Relaxed surfaces of La4Ni3O10 (I4/mmm)

Miller indices refer to the conventional cell with roughly a = 3.9 Å, c = 28.0 Å. A slab's termination, or an adsorbate's site, needn't be the most stable one. Unless it was free, the lattice is the bulk crystal's, which may come from another functional.

A (110) slab (16 La, 12 Ni and 40 O atoms, net moment 3.5 μB), relaxed in r2SCAN with the first 28 atoms held:
68
Lattice="5.4128 0 0 -2.7064 13.9864 0 0 0 26.4656" pbc="T T F"
Ni 2.706 0.006 11.88
La 0 1.875 11.88
O 2.706 1.926 11.88
Ni 2.706 3.899 11.88
La 0 5.538 11.88
O 2.706 6.03 11.88
O 0 7.913 11.88
La 2.706 8.435 11.88
Ni 0 10.094 11.88
O 0 12.09 11.88
La 2.706 12.119 11.88
O 1.353 0.019 13.233
O 4.06 0.019 13.233
O 1.353 3.882 13.233
O 4.06 3.882 13.233
O -1.353 10.089 13.233
O 1.353 10.089 13.233
Ni 0 0.006 14.586
O 0 1.926 14.586
La 2.706 1.875 14.586
Ni 0 3.899 14.586
La 2.706 5.538 14.586
O 0 6.03 14.586
O 2.706 7.913 14.586
La 0 8.435 14.586
Ni 2.706 10.094 14.586
La 0 12.119 14.586
O 2.706 12.09 14.586
O 3.619 3.834 8.117
O 0.843 10.15 8.123
O 1.761 0.002 8.181
Ni -0.172 3.87 9.143
Ni 2.511 10.118 9.136
Ni 0.185 0.001 9.168
O 0.078 1.925 9.19
La 2.7 1.898 9.213
La 2.758 5.601 9.224
La 0.041 8.382 9.235
La -0.02 12.082 9.226
O 2.8 12.077 9.242
O -0.087 5.942 9.298
O 2.628 8.011 9.309
O 3.977 0.013 10.295
O 1.436 3.91 10.343
O -1.265 10.059 10.392
O 4.171 3.841 10.719
O 1.457 10.127 10.723
O 1.18 0.027 10.785
O 3.886 0.027 15.681
O 1.464 3.841 15.747
O -1.249 10.127 15.743
O 4.143 3.91 16.122
O 1.442 10.059 16.074
O 1.27 0.013 16.171
La 0.051 5.601 17.241
O 2.62 5.942 17.168
O -0.078 8.011 17.156
La 2.748 8.382 17.23
O 0.093 12.077 17.224
La 2.687 12.082 17.24
Ni 2.891 0.001 17.298
La -0.006 1.898 17.253
O 2.785 1.925 17.276
Ni 2.534 3.87 17.323
Ni -0.195 10.118 17.33
O 4.468 0.002 18.285
O 0.913 3.834 18.348
O -1.864 10.15 18.343

A (110) slab (16 La, 12 Ni and 40 O atoms, net moment 4 μB), relaxed in r2SCAN with the first 34 atoms held:
68
Lattice="5.4128 0 0 -2.7064 13.9864 0 0 0 25.1124" pbc="T T F"
O 1.353 0.019 10.526
O 4.06 0.019 10.526
O 1.353 3.882 10.526
O 4.06 3.882 10.526
O -1.353 10.089 10.526
O 1.353 10.089 10.526
Ni 2.706 0.006 11.88
La 0 1.875 11.88
O 2.706 1.926 11.88
Ni 2.706 3.899 11.88
La 0 5.538 11.88
O 2.706 6.03 11.88
O 0 7.913 11.88
La 2.706 8.435 11.88
Ni 0 10.094 11.88
O 0 12.09 11.88
La 2.706 12.119 11.88
O 1.353 0.019 13.233
O 4.06 0.019 13.233
O 1.353 3.882 13.233
O 4.06 3.882 13.233
O -1.353 10.089 13.233
O 1.353 10.089 13.233
Ni 0 0.006 14.586
O 0 1.926 14.586
La 2.706 1.875 14.586
Ni 0 3.899 14.586
La 2.706 5.538 14.586
O 0 6.03 14.586
O 2.706 7.913 14.586
La 0 8.435 14.586
Ni 2.706 10.094 14.586
La 0 12.119 14.586
O 2.706 12.09 14.586
O 1.4 3.853 8.003
O 4.013 3.853 8.003
O -1.306 10.135 8.01
O 1.308 10.135 8.01
O -1.306 13.982 7.983
O 1.306 13.982 7.983
La 2.707 1.851 8.903
La 0.001 12.133 8.902
Ni 0.001 0.001 9.056
Ni 0 3.864 9.098
La 2.707 5.473 9.059
La 0 8.508 9.06
Ni 2.707 10.119 9.106
O 0 5.847 9.32
O 2.707 8.13 9.322
O 0.001 1.928 9.366
O 2.707 12.06 9.385
O 1.553 0.025 15.949
O 1.461 3.834 15.933
O 1.342 10.201 16.022
O -1.395 10.057 16.077
O 4.196 3.83 16.242
O 1.585 13.976 16.451
La 0.127 1.958 16.993
La 2.809 12.013 16.996
La 0.072 5.632 17.083
La 2.657 8.353 17.076
O 2.66 6.029 17.178
O 0.139 7.953 17.17
Ni 2.688 0.033 17.516
Ni 2.549 3.874 17.515
Ni 0.136 10.163 17.506
O -0.31 12.048 17.725
O 2.432 1.94 17.818

A (001) slab (4 La, 3 Ni and 10 O atoms, net moment 1 μB), relaxed in r2SCAN with the first 7 atoms held:
17
Lattice="3.8274 0 0 0 3.8274 0 0 0 27.7427" pbc="T T F"
O 0 0 11.997
La 1.914 1.914 12.026
Ni 0 0 13.899
O 1.914 0 13.912
O 0 1.914 13.912
O 0 0 15.819
La 1.914 1.914 15.768
O 0 0 7.899
La 1.914 1.914 8.355
Ni 0 0 9.979
O 1.914 0 9.986
O 0 1.914 9.986
Ni 0 0 17.814
O 1.914 0 17.804
O 0 1.914 17.804
La 1.914 1.914 19.424
O 0 0 19.873

A (101) slab (12 La, 9 Ni and 30 O atoms, net moment 3.1 μB), relaxed in r2SCAN with the first 20 atoms held:
51
Lattice="3.8274 0 0 -1.9137 14.1167 0 0 0 26.7577" pbc="T T F"
O 0 13.616 11.354
Ni 1.914 13.603 11.352
O 0 1.389 11.612
Ni 0 3.345 11.88
O 1.914 3.327 11.877
O 0 5.455 12.168
La 0 7.839 12.495
O 1.914 9.477 12.719
La 0 11.488 12.994
O 1.914 13.357 13.25
La 1.914 1.079 13.501
O 0 3.068 13.773
La 1.914 4.709 13.998
O 1.914 7.062 14.32
O 0 9.218 14.615
Ni 1.914 9.222 14.615
O 1.914 11.2 14.886
O 0 13.097 15.146
Ni 1.914 13.085 15.144
O 0 0.871 15.404
O 0 2.099 8.044
Ni 0 3.932 8.145
O 1.914 3.931 8.213
O 0 6.046 8.677
O 1.914 9.887 8.677
La 0 8.313 8.82
O 1.914 13.566 9.327
La 1.914 1.757 9.454
La 0 12.05 9.481
O 0 3.631 10.051
La 1.914 5.286 10.171
O 1.914 7.694 10.51
Ni 1.914 9.732 10.737
O 0 9.793 10.773
O 1.914 11.669 11.151
O 1.914 2.78 15.68
Ni 0 2.795 15.756
O 0 4.811 15.982
La 0 7.256 16.379
O 1.914 8.951 16.463
La 0 10.84 16.92
O 1.914 13.071 17.074
La 1.914 0.499 17.165
La 1.914 4.197 17.664
O 1.914 6.42 17.743
O 0 2.595 17.801
O 0 8.681 18.315
Ni 1.914 8.751 18.39
O 1.914 10.667 18.424
Ni 1.914 12.495 18.917
O 0 12.922 18.901

A (103) slab (12 La, 9 Ni and 30 O atoms, net moment 1.7 μB), relaxed in r2SCAN with the first 20 atoms held:
51
Lattice="3.8274 0 0 -1.9137 15.1189 0 0 0 25.9656" pbc="T T F"
Ni 0 3.607 11.064
O 1.914 3.591 11.057
O 1.914 14.409 11.361
O 0 10.06 11.644
Ni 1.914 10.064 11.646
O 0 5.578 11.873
La 1.914 1.008 12.066
O 1.914 11.911 12.404
O 0 2.864 12.828
La 0 7.804 12.787
O 0 13.683 13.131
Ni 1.914 13.671 13.126
O 1.914 9.334 13.415
La 1.914 4.397 13.457
O 0 0.328 13.855
La 0 11.211 14.185
O 1.914 6.594 14.359
O 1.914 2.138 14.598
Ni 0 2.154 14.605
O 1.914 12.956 14.901
O 0 1.116 7.992
O 0 11.306 8.002
Ni 1.914 11.685 8.122
La 1.914 2.302 8.718
O 0 7.02 8.867
O 1.914 13.297 9.091
O 0 4.154 9.236
La 0 9.202 9.338
Ni 0 0.036 9.528
O 1.914 0.1 9.747
La 1.914 5.916 9.805
O 1.914 10.632 9.789
O 0 1.754 10.487
La 0 12.736 10.521
O 1.914 8.068 10.955
Ni 1.914 8.509 15.236
O 0 4.109 15.339
O 0 8.626 15.261
La 0 14.685 15.664
O 1.914 10.511 16.013
La 0 6.199 16.431
O 0 1.569 16.472
Ni 1.914 12.301 16.71
O 0 12.044 16.831
La 1.914 2.971 16.918
O 1.914 14.114 17.133
O 1.914 8.164 17.29
La 0 9.668 17.347
O 1.914 5.2 17.364
Ni 0 0.569 18.18
O 1.914 0.964 18.325
